Relaxed structures from a DFT study of interstitial F in amorphous In-Ga-Zn oxide (In:Ga:Zn = 1:3:6)

They can include metastable forms and reference structures, such as a clean host or a free molecule. Learned potentials proposed many of the starting structures, and made any amorphous part.

A periodic cell (FGa21In7O84Zn42, charge -1), relaxed in r2SCAN:
155
Lattice="12.5287 0 0 0 12.5287 0 0 0 12.5287" pbc="T T T"
O 10.453 5.96 0.029
O 4.819 4.37 0.078
O 1.618 5.113 0.18
Zn 11.724 1.809 0.328
O 6.004 2.068 0.446
In 8.507 8.892 0.49
Zn 3.514 5.705 0.556
Ga 9.388 12.254 0.668
O 7.312 5.137 0.848
O 10.446 3.126 0.949
O 6.636 9.752 0.87
O 3.301 9.607 1.168
O 9.732 10.471 1.208
Zn 4.987 8.645 1.304
Zn 4.94 0.7 1.435
Ga 6.246 3.653 1.396
O 0.261 10.154 1.573
Zn 1.987 2.099 1.693
Zn 1.605 8.633 1.691
O 0.27 0.974 1.765
O 0.033 6.573 1.815
Zn 1.322 11.836 1.945
Zn 10.644 6.694 1.989
O 8.776 7.569 2.024
Ga 1.236 5.219 2.085
O 9.401 0.577 2.27
O 3.238 0.725 2.344
O 2.91 5.952 2.348
O 6.442 0.054 2.517
Zn 7.889 5.916 2.543
Ga 11.176 10.237 2.466
Zn 6.98 10.818 2.517
Ga 9.82 3.369 2.636
O 7.896 2.996 2.705
O 1.146 3.529 2.729
O 5.064 3.597 2.762
Ga 7.817 1.126 3.025
O 9.767 5.203 3.005
Zn 11.325 0.843 3.136
O 5.011 8.009 3.105
O 10.97 8.594 3.262
Ga 3.492 7.111 3.632
O 1.986 8.236 3.616
O 11.353 11.538 3.719
Zn 9.058 8.579 3.788
O 10.699 2.469 3.927
O 7.558 9.752 3.892
O 1.948 11.563 3.986
Ga 3.156 0.416 4.147
Ga 5.256 4.679 4.148
O 6.99 5.417 4.175
Zn 0.055 8.083 4.362
Zn 5.788 9.148 4.46
In 1.02 3.142 4.812
Zn 7.614 3.379 4.834
Zn 2.551 9.769 4.815
O 7.736 1.342 4.857
Zn 9.969 5.663 4.894
O 4.297 6.01 4.887
F 0.249 1.136 4.962
O 2.829 2.1 5.014
Zn 0.229 11.558 5.033
O 4.67 0.342 5.243
O 1.627 5.106 5.327
O 11.635 6.673 5.303
O 8.994 7.404 5.349
O 4.339 10.055 5.407
O 0.692 9.575 5.539
O 5.643 3.457 5.603
Zn 7.131 6.746 5.616
O 9.119 4.114 5.816
Ga 4.461 2.045 5.918
Zn 10.463 2.575 5.875
Ga 8.133 0.2 6.218
O 12.029 3.711 6.16
O 6.424 8.464 6.221
Ga 0.087 5.476 6.306
O 8.898 11.045 6.296
Zn 3.062 5.801 6.416
Zn 8.028 9.418 6.645
Zn 5.01 11.545 6.61
O 3.075 7.664 6.81
Zn 10.295 7.691 6.809
O 9.676 1.05 6.91
Zn 4.626 8.69 7.051
O 12.45 11.704 7.069
O 7.111 5.839 7.327
Ga 0.295 9.825 7.317
Zn 10.479 11.619 7.322
Zn 5.763 4.436 7.377
O 6.712 12.471 7.439
O 11.13 9.228 7.634
O 4.38 1.92 7.764
O 3.856 4.638 7.832
O 10.586 6.002 7.77
O 0.741 6.269 7.844
In 8.968 4.675 7.855
O 8.661 8.429 8.243
O 4.343 10.588 8.163
Zn 0.734 0.533 8.258
O 1.302 2.499 8.264
O 7.173 3.398 8.36
Ga 3.054 3.001 8.515
Zn 2.118 7.617 8.463
Zn 6.229 1.597 8.594
O 1.444 9.446 8.638
Zn 9.493 1.584 8.817
O 10.232 3.329 8.846
In 7.162 7.16 8.994
O 5.365 8.114 8.991
Ga 11.917 6.121 9.051
Zn 7.723 11.682 9.129
Zn 2.622 10.837 9.187
O 9.656 11.284 9.205
O 11.479 0.852 9.252
In 12.137 2.952 9.502
O 2.049 0.045 9.558
In 10.211 9.188 9.592
Ga 5.154 9.796 9.636
O 7.907 1.003 9.735
Zn 3.972 5.51 9.694
O 8.435 5.598 9.821
Ga 7.113 4.09 10.102
O 2.641 6.754 10.094
O 5.882 5.507 10.191
O 6.64 10.596 10.248
O 3.265 3.616 10.271
O 12.454 4.9 10.347
O 11.368 7.404 10.269
O 5.781 2.366 10.445
Ga 10.941 12.053 10.414
O 3.646 9.861 10.788
O 11.612 10.386 10.753
Zn 9.63 6.6 10.947
O 8.784 8.369 11.087
Zn 1.794 0.761 11.314
O 0.382 2.225 11.348
O 8.127 3.28 11.422
Zn 3.04 8.046 11.418
Ga 7.277 1.6 11.483
Zn 1.693 3.656 11.487
Ga 4.447 2.797 11.674
O 10.66 0.326 12.04
In 0.032 6.442 12.012
Zn 6.003 5.941 12.106
Zn 0.397 10.062 12.069
Zn 6.411 11.214 12.051
O 7.814 0.002 12.307
O 1.206 8.22 12.266
O 2.886 2.088 12.421
Ga 3.385 10.871 12.386
O 1.702 11.624 12.382
O 4.741 12.052 12.418
Zn 9.332 4.328 12.481
O 4.617 7.254 12.481

A periodic cell (FGa21In7O84Zn42, charge -1), relaxed in HSE06:
155
Lattice="12.5287 0 0 0 12.5287 0 0 0 12.5287" pbc="T T T"
O 4.793 4.363 0.069
O 1.604 5.105 0.17
Zn 11.725 1.792 0.318
O 5.995 2.078 0.447
In 8.522 8.905 0.508
Zn 3.499 5.701 0.558
Ga 9.379 12.263 0.672
O 7.264 5.145 0.859
O 6.652 9.745 0.872
O 10.447 3.105 0.957
O 3.301 9.606 1.154
O 9.727 10.483 1.22
Zn 4.986 8.642 1.301
Zn 4.954 0.692 1.443
Ga 6.21 3.667 1.381
O 0.255 10.158 1.566
Zn 1.994 2.098 1.695
Zn 1.61 8.647 1.685
O 0.275 0.978 1.759
O 0.005 6.544 1.784
Zn 1.311 11.837 1.939
Zn 10.627 6.65 1.96
O 8.793 7.56 2.01
Ga 1.22 5.214 2.068
O 9.396 0.58 2.27
O 2.875 5.973 2.333
O 3.25 0.741 2.353
O 6.457 0.05 2.527
Zn 7.888 5.904 2.533
Ga 11.178 10.244 2.467
Zn 6.992 10.813 2.52
Ga 9.805 3.357 2.635
O 7.896 2.992 2.723
O 1.153 3.536 2.734
O 5.056 3.622 2.762
Ga 7.82 1.128 3.037
O 9.76 5.188 3.009
Zn 11.326 0.849 3.131
O 4.989 8.019 3.104
O 10.974 8.615 3.272
Ga 3.48 7.111 3.62
O 1.98 8.241 3.616
O 11.368 11.546 3.709
Zn 9.066 8.568 3.784
O 10.682 2.463 3.923
O 7.554 9.729 3.884
O 1.955 11.573 3.985
Ga 3.154 0.428 4.147
Ga 5.268 4.686 4.153
O 6.991 5.424 4.179
Zn 0.045 8.101 4.377
Zn 5.787 9.131 4.469
In 1.036 3.153 4.808
Zn 7.621 3.376 4.835
Zn 2.555 9.78 4.803
O 7.737 1.335 4.865
Zn 9.976 5.658 4.897
O 4.284 6.006 4.863
F 0.263 1.151 4.957
O 2.828 2.105 5.019
Zn 0.235 11.566 5.033
O 4.656 0.349 5.249
O 1.636 5.098 5.34
O 11.644 6.667 5.311
O 9.009 7.407 5.357
O 4.342 10.054 5.413
O 0.697 9.588 5.547
O 5.642 3.456 5.598
Zn 7.155 6.742 5.628
O 9.119 4.114 5.832
Ga 4.457 2.05 5.917
Zn 10.467 2.579 5.866
O 12.039 3.715 6.138
Ga 8.131 0.203 6.229
O 6.432 8.456 6.227
Ga 0.101 5.472 6.304
O 8.887 11.05 6.302
Zn 3.077 5.802 6.412
Zn 5.01 11.548 6.609
Zn 8.043 9.405 6.651
O 3.096 7.65 6.834
Zn 10.317 7.676 6.818
O 9.67 1.055 6.917
Zn 4.631 8.697 7.057
O 12.438 11.709 7.067
O 7.119 5.823 7.33
Ga 0.286 9.84 7.318
Zn 10.467 11.634 7.324
Zn 5.768 4.418 7.377
O 6.714 12.479 7.447
O 11.135 9.221 7.644
O 4.375 1.93 7.758
O 3.86 4.63 7.829
O 10.576 5.992 7.784
O 0.726 6.268 7.845
In 8.972 4.667 7.865
O 4.359 10.581 8.168
Zn 0.726 0.536 8.265
O 1.296 2.507 8.277
O 8.666 8.428 8.262
O 7.177 3.398 8.373
Ga 3.049 3.003 8.511
Zn 2.101 7.622 8.461
Zn 6.226 1.596 8.604
O 1.444 9.459 8.623
Zn 9.495 1.591 8.821
O 10.236 3.336 8.868
In 7.168 7.152 8.966
O 5.398 8.12 9.006
Ga 11.911 6.116 9.051
Zn 7.726 11.693 9.146
Zn 2.637 10.834 9.178
O 9.659 11.284 9.209
O 11.477 0.854 9.263
O 2.052 0.04 9.546
In 12.137 2.951 9.506
In 10.221 9.194 9.594
Ga 5.164 9.796 9.641
O 7.91 1.011 9.747
Zn 3.967 5.504 9.684
O 8.426 5.611 9.821
Ga 7.115 4.102 10.102
O 2.652 6.762 10.087
O 5.88 5.499 10.191
O 3.263 3.609 10.262
O 12.45 4.897 10.34
O 11.375 7.402 10.265
O 6.636 10.607 10.255
Ga 10.938 12.05 10.414
O 5.774 2.353 10.451
O 11.613 10.389 10.748
O 3.655 9.864 10.786
Zn 9.626 6.629 10.939
O 8.829 8.406 11.118
Zn 1.796 0.755 11.302
O 0.378 2.223 11.339
O 8.112 3.288 11.424
Zn 3.036 8.049 11.415
Ga 7.267 1.607 11.486
Zn 1.695 3.648 11.48
Ga 4.439 2.792 11.666
O 10.651 0.314 12.038
In 0.029 6.433 12.003
Zn 5.977 5.939 12.1
Zn 0.397 10.055 12.063
Zn 6.416 11.214 12.059
O 7.808 0.017 12.315
O 1.196 8.206 12.265
O 2.881 2.086 12.408
Zn 9.381 4.287 12.438
Ga 3.387 10.87 12.38
O 1.708 11.618 12.374
O 4.744 12.041 12.433
O 10.452 5.93 12.523
O 4.6 7.25 12.487
